Relaxed structures from a DFT study of Mo((CH3)3CN)(N(CH3)2) adsorbed on Mo(111)

They can include metastable forms and reference structures, such as a clean host or a free molecule. Learned potentials proposed many of the starting structures, and made any amorphous part.

A slab (C6H15Mo85N2), relaxed in rev-vdW-DF2 with the first 42 atoms held:
108
Lattice="11.7814 0 0 -5.8907 10.203 0 0 0 27.5" pbc="T T F"
Mo 9.257 0.486 6
Mo 1.683 1.943 6
Mo 5.891 3.401 6
Mo -1.683 4.859 6
Mo 2.525 6.316 6
Mo 6.732 7.774 6
Mo -0.841 9.231 6
Mo 6.732 0.972 6.909
Mo -0.841 2.429 6.909
Mo 3.366 3.887 6.909
Mo 7.574 5.344 6.909
Mo 0 6.802 6.909
Mo 4.208 8.26 6.909
Mo -3.366 9.717 6.909
Mo 0 0 7.818
Mo 4.208 1.458 7.818
Mo 8.415 2.915 7.818
Mo 0.842 4.373 7.818
Mo 5.049 5.83 7.818
Mo -2.525 7.288 7.818
Mo 1.683 8.745 7.818
Mo 9.257 0.486 8.727
Mo 1.683 1.943 8.727
Mo 5.891 3.401 8.727
Mo -1.683 4.859 8.727
Mo 2.525 6.316 8.727
Mo 6.732 7.774 8.727
Mo -0.841 9.231 8.727
Mo 6.732 0.972 9.636
Mo -0.841 2.429 9.636
Mo 3.366 3.887 9.636
Mo 7.574 5.344 9.636
Mo 0 6.802 9.636
Mo 4.208 8.26 9.636
Mo -3.366 9.717 9.636
Mo 0 0 10.545
Mo 4.208 1.458 10.545
Mo 8.415 2.915 10.545
Mo 0.842 4.373 10.545
Mo 5.049 5.83 10.545
Mo -2.525 7.288 10.545
Mo 1.683 8.745 10.545
Mo -1.676 4.872 11.444
Mo 9.261 0.483 11.462
Mo 1.681 1.949 11.47
Mo 5.882 3.4 11.461
Mo 2.52 6.319 11.467
Mo 6.738 7.777 11.466
Mo -0.838 9.225 11.472
Mo 6.725 0.963 12.389
Mo -0.839 2.428 12.4
Mo 3.365 3.879 12.393
Mo 7.569 5.334 12.381
Mo -0.007 6.806 12.381
Mo 4.205 8.258 12.388
Mo -3.365 9.713 12.401
Mo 11.77 0.011 13.293
Mo 4.21 1.448 13.292
Mo 8.403 2.905 13.252
Mo 0.827 4.395 13.308
Mo 5.052 5.831 13.286
Mo -2.51 7.271 13.315
Mo 1.67 8.739 13.304
Mo -1.699 4.826 14.21
Mo 2.517 6.3 14.249
Mo 9.232 0.503 14.257
Mo 1.69 1.935 14.275
Mo 5.894 3.382 14.265
Mo 6.742 7.79 14.269
Mo -0.857 9.206 14.298
Mo 6.732 0.972 15.035
Mo 3.373 3.882 15.019
Mo 7.534 5.333 15.031
Mo 4.201 8.261 15.003
Mo -3.375 9.731 15.034
Mo -0.853 2.422 15.069
Mo 0.05 6.836 15.142
Mo 4.198 1.459 15.744
Mo 5.052 5.853 15.738
Mo 5.878 10.199 15.749
Mo 0.873 4.361 15.833
Mo -2.609 7.235 15.813
Mo 1.746 8.806 15.786
Mo 8.347 2.896 15.859
Mo -1.696 4.917 16.724
N 0.086 5.859 17.094
H 2.386 7.228 17.724
N 8.803 3.645 17.866
H 0.137 8.506 17.857
H 7.201 5.019 18.078
H 10.324 2.181 18.161
H 2.49 5.577 18.342
C 0.474 6.413 18.42
C 1.996 6.548 18.509
H -1.28 7.71 18.562
C -0.18 7.782 18.635
C 9.461 2.606 18.693
C 7.698 4.227 18.654
H 8.754 1.788 18.925
H 6.953 3.452 18.912
H 0.417 4.441 19.355
H -1.11 5.363 19.5
C -0.009 5.444 19.514
H 2.299 6.947 19.489
H 8.083 4.658 19.599
H 0.082 8.198 19.62
H 9.808 3.038 19.651
H 0.289 5.797 20.514

A slab (C6H15Mo85N2), relaxed in rev-vdW-DF2 with the first 42 atoms held:
108
Lattice="11.7814 0 0 -5.8907 10.203 0 0 0 27.5" pbc="T T F"
Mo 9.257 0.486 6
Mo 1.683 1.943 6
Mo 5.891 3.401 6
Mo -1.683 4.859 6
Mo 2.525 6.316 6
Mo 6.732 7.774 6
Mo -0.841 9.231 6
Mo 6.732 0.972 6.909
Mo -0.841 2.429 6.909
Mo 3.366 3.887 6.909
Mo 7.574 5.344 6.909
Mo 0 6.802 6.909
Mo 4.208 8.26 6.909
Mo -3.366 9.717 6.909
Mo 0 0 7.818
Mo 4.208 1.458 7.818
Mo 8.415 2.915 7.818
Mo 0.842 4.373 7.818
Mo 5.049 5.83 7.818
Mo -2.525 7.288 7.818
Mo 1.683 8.745 7.818
Mo 9.257 0.486 8.727
Mo 1.683 1.943 8.727
Mo 5.891 3.401 8.727
Mo -1.683 4.859 8.727
Mo 2.525 6.316 8.727
Mo 6.732 7.774 8.727
Mo -0.841 9.231 8.727
Mo 6.732 0.972 9.636
Mo -0.841 2.429 9.636
Mo 3.366 3.887 9.636
Mo 7.574 5.344 9.636
Mo 0 6.802 9.636
Mo 4.208 8.26 9.636
Mo -3.366 9.717 9.636
Mo 0 0 10.545
Mo 4.208 1.458 10.545
Mo 8.415 2.915 10.545
Mo 0.842 4.373 10.545
Mo 5.049 5.83 10.545
Mo -2.525 7.288 10.545
Mo 1.683 8.745 10.545
Mo -0.834 9.246 11.444
Mo 9.252 0.488 11.467
Mo 1.688 1.947 11.465
Mo 5.893 3.395 11.472
Mo -1.677 4.857 11.46
Mo 2.523 6.322 11.469
Mo 6.723 7.773 11.461
Mo 6.725 0.976 12.384
Mo -0.846 2.429 12.385
Mo 3.368 3.885 12.401
Mo 7.568 5.334 12.387
Mo 0.004 6.802 12.399
Mo 4.208 8.252 12.393
Mo -3.372 9.706 12.381
Mo 0.002 0.004 13.287
Mo 4.22 1.442 13.313
Mo 8.403 2.909 13.292
Mo 0.83 4.383 13.293
Mo 5.055 5.821 13.295
Mo -2.537 7.277 13.252
Mo 1.67 8.767 13.306
Mo 9.248 0.476 14.248
Mo -1.71 4.873 14.249
Mo -0.86 9.198 14.207
Mo 1.692 1.96 14.269
Mo 5.884 3.377 14.298
Mo 2.533 6.307 14.275
Mo 6.737 7.755 14.266
Mo -0.855 2.437 15.006
Mo 3.36 3.904 15.033
Mo 7.581 5.341 15.04
Mo 4.217 8.259 15.018
Mo -3.41 9.701 15.029
Mo 6.777 1.008 15.136
Mo -0.012 6.794 15.067
Mo 0 0.024 15.738
Mo 0.826 4.371 15.748
Mo 5.039 5.831 15.744
Mo 4.121 1.407 15.801
Mo 8.495 2.99 15.813
Mo 1.719 8.741 15.826
Mo -2.585 7.267 15.867
Mo -0.856 9.29 16.716
N 6.818 0.016 17.09
H 8.921 1.649 17.599
H 7.339 2.631 17.756
N -2.125 8.016 17.873
H -3.747 9.368 18.077
C 8.013 1.866 18.215
H -0.586 6.574 18.172
C 7.223 0.565 18.407
H 3.11 9.512 18.508
C -1.427 7.021 18.719
C -3.229 8.597 18.663
H 5.33 1.602 18.751
H -3.958 7.815 18.945
H -2.119 6.212 19.021
C 2.217 9.731 19.116
H 8.369 2.287 19.168
C 5.978 0.866 19.257
H 1.661 8.791 19.257
H -0.498 10.15 19.431
H -1.042 7.499 19.641
H -2.841 9.054 19.595
H 2.544 10.096 20.102
H 6.261 1.273 20.241

A slab (C6H15Mo85N2), relaxed in rev-vdW-DF2 with the first 42 atoms held:
108
Lattice="11.7814 0 0 -5.8907 10.203 0 0 0 27.5" pbc="T T F"
Mo 9.257 0.486 6
Mo 1.683 1.943 6
Mo 5.891 3.401 6
Mo -1.683 4.859 6
Mo 2.525 6.316 6
Mo 6.732 7.774 6
Mo -0.841 9.231 6
Mo 6.732 0.972 6.909
Mo -0.841 2.429 6.909
Mo 3.366 3.887 6.909
Mo 7.574 5.344 6.909
Mo 0 6.802 6.909
Mo 4.208 8.26 6.909
Mo -3.366 9.717 6.909
Mo 0 0 7.818
Mo 4.208 1.458 7.818
Mo 8.415 2.915 7.818
Mo 0.842 4.373 7.818
Mo 5.049 5.83 7.818
Mo -2.525 7.288 7.818
Mo 1.683 8.745 7.818
Mo 9.257 0.486 8.727
Mo 1.683 1.943 8.727
Mo 5.891 3.401 8.727
Mo -1.683 4.859 8.727
Mo 2.525 6.316 8.727
Mo 6.732 7.774 8.727
Mo -0.841 9.231 8.727
Mo 6.732 0.972 9.636
Mo -0.841 2.429 9.636
Mo 3.366 3.887 9.636
Mo 7.574 5.344 9.636
Mo 0 6.802 9.636
Mo 4.208 8.26 9.636
Mo -3.366 9.717 9.636
Mo 0 0 10.545
Mo 4.208 1.458 10.545
Mo 8.415 2.915 10.545
Mo 0.842 4.373 10.545
Mo 5.049 5.83 10.545
Mo -2.525 7.288 10.545
Mo 1.683 8.745 10.545
Mo -0.858 9.233 11.441
Mo 9.255 0.489 11.456
Mo 1.682 1.939 11.468
Mo 5.889 3.4 11.469
Mo -1.689 4.862 11.464
Mo 2.528 6.313 11.465
Mo 6.735 7.779 11.473
Mo 6.726 0.969 12.397
Mo -0.844 2.421 12.386
Mo 3.368 3.883 12.392
Mo 7.568 5.343 12.399
Mo 0.009 6.796 12.384
Mo 4.214 8.257 12.389
Mo -3.375 9.706 12.382
Mo 4.19 1.436 13.305
Mo 8.403 2.9 13.292
Mo 0.827 4.373 13.285
Mo 5.043 5.843 13.293
Mo -2.525 7.306 13.311
Mo 1.687 8.742 13.258
Mo 5.892 10.197 13.294
Mo 9.249 0.458 14.248
Mo 1.687 1.941 14.249
Mo -0.814 9.227 14.207
Mo 5.879 3.413 14.275
Mo -1.712 4.862 14.262
Mo 2.523 6.335 14.272
Mo 6.742 7.78 14.299
Mo -0.858 2.417 15.007
Mo 3.349 3.898 15.015
Mo 7.551 5.33 15.027
Mo 0.017 6.769 15.036
Mo 4.193 8.27 15.044
Mo 6.733 0.964 15.065
Mo -3.435 9.736 15.135
Mo 8.406 2.902 15.749
Mo 0.807 4.364 15.737
Mo 5.037 5.826 15.742
Mo 11.663 0.041 15.814
Mo 4.179 1.489 15.824
Mo -2.464 7.239 15.803
Mo 1.718 8.718 15.869
Mo -0.898 9.186 16.715
N 3.288 0.061 17.083
H 0.84 1.09 17.592
H -5.138 9.435 17.767
N 0.839 8.722 17.874
H 0.5 6.637 18.066
C 1.094 0.197 18.215
H 7.191 0.576 18.183
C 2.616 0.139 18.403
H 2.847 2.304 18.517
C 0.893 7.473 18.659
H -3.257 8.182 18.73
C 1.339 9.824 18.726
H 1.935 7.243 18.951
H 2.387 9.637 19.03
C 3.092 1.413 19.118
H 0.557 0.311 19.17
C -2.93 9.103 19.243
H 4.185 1.385 19.257
H -1.841 9.037 19.416
H 0.292 7.569 19.585
H 0.729 9.909 19.647
H 2.618 1.514 20.107
H -3.421 9.143 20.228
